Relaxed structures: I41/amd Sn(100) on Fm-3m K2Te(111)

3 cells of Sn(100) on 2 of K2Te(111), with [010] along [10-1]; the film is strained by +4.2% and −1.5% in the plane and −0.6% along its normal. The learned potential PET-MAD placed the film on the substrate, for up to three pairs of terminations. DFT then relaxed up to 6 Å on each side of the interface, with the rest of the substrate held and the rest of the film rigid, and the same atoms of each slab alone.

The interface (K16Sn24Te8), relaxed in r2SCAN+rVV10:
48
Lattice="5.7496 0 0 0 9.9585 0 0 0 40.96" pbc="T T F"
K 5.748 3.322 6.625
K 2.874 8.302 6.625
Te 0 0.001 7.73
Te 2.875 4.98 7.73
K 2.883 1.669 8.943
K 0.008 6.648 8.943
K 0 0 11.277
K 2.875 4.979 11.277
Te 2.875 1.66 12.451
Te 0 6.639 12.451
K 0 3.32 13.624
K 2.875 8.299 13.624
K 2.875 1.66 15.972
K 0 6.639 15.972
Te 0 3.32 17.145
Te 2.875 8.299 17.145
K 0 0 18.319
K 2.875 4.979 18.319
K 0.007 3.369 20.645
K 2.882 8.284 20.793
Te 2.883 5.011 21.682
Te 0.008 0.011 21.963
K 2.884 1.891 22.906
K 0.008 6.4 23.083
Sn 0.011 0.466 24.957
Sn 0.011 3.38 25.498
Sn 2.887 7.151 25.588
Sn 2.886 4.163 25.72
Sn 2.887 0.166 25.884
Sn 0.013 7.41 26.365
Sn 0.01 2.385 28.294
Sn 2.884 1.564 28.53
Sn 2.886 8.14 28.471
Sn 0.011 9.284 28.533
Sn 2.885 4.837 28.559
Sn 0.01 5.497 28.592
Sn 2.887 0.694 31.416
Sn 0.011 3.004 31.416
Sn 2.887 4.013 31.416
Sn 0.011 6.324 31.416
Sn 2.887 7.333 31.416
Sn 0.011 9.643 31.416
Sn 2.889 1.279 34.328
Sn 0.013 2.502 34.341
Sn 2.889 4.598 34.328
Sn 0.013 5.822 34.341
Sn 2.889 7.918 34.328
Sn 0.013 9.141 34.341

The strained slab of I41/amd Sn(100) alone (Sn24), relaxed in r2SCAN+rVV10:
24
Lattice="5.7496 0 0 0 9.9585 0 0 0 22.4" pbc="T T F"
Sn 2.888 1.026 6.82
Sn 0.013 2.845 6.823
Sn 2.888 4.345 6.82
Sn 0.013 6.165 6.824
Sn 2.888 7.665 6.819
Sn 0.013 9.484 6.824
Sn 2.887 1.267 9.714
Sn 0.012 2.563 9.716
Sn 2.887 4.587 9.714
Sn 0.012 5.882 9.717
Sn 2.886 7.907 9.714
Sn 0.012 9.202 9.716
Sn 2.889 0.76 12.656
Sn 0.013 3.07 12.656
Sn 2.889 4.079 12.656
Sn 0.013 6.39 12.656
Sn 2.889 7.399 12.656
Sn 0.013 9.709 12.656
Sn 2.891 1.345 15.567
Sn 0.015 2.568 15.581
Sn 2.891 4.664 15.567
Sn 0.015 5.888 15.581
Sn 2.891 7.984 15.567
Sn 0.015 9.207 15.581
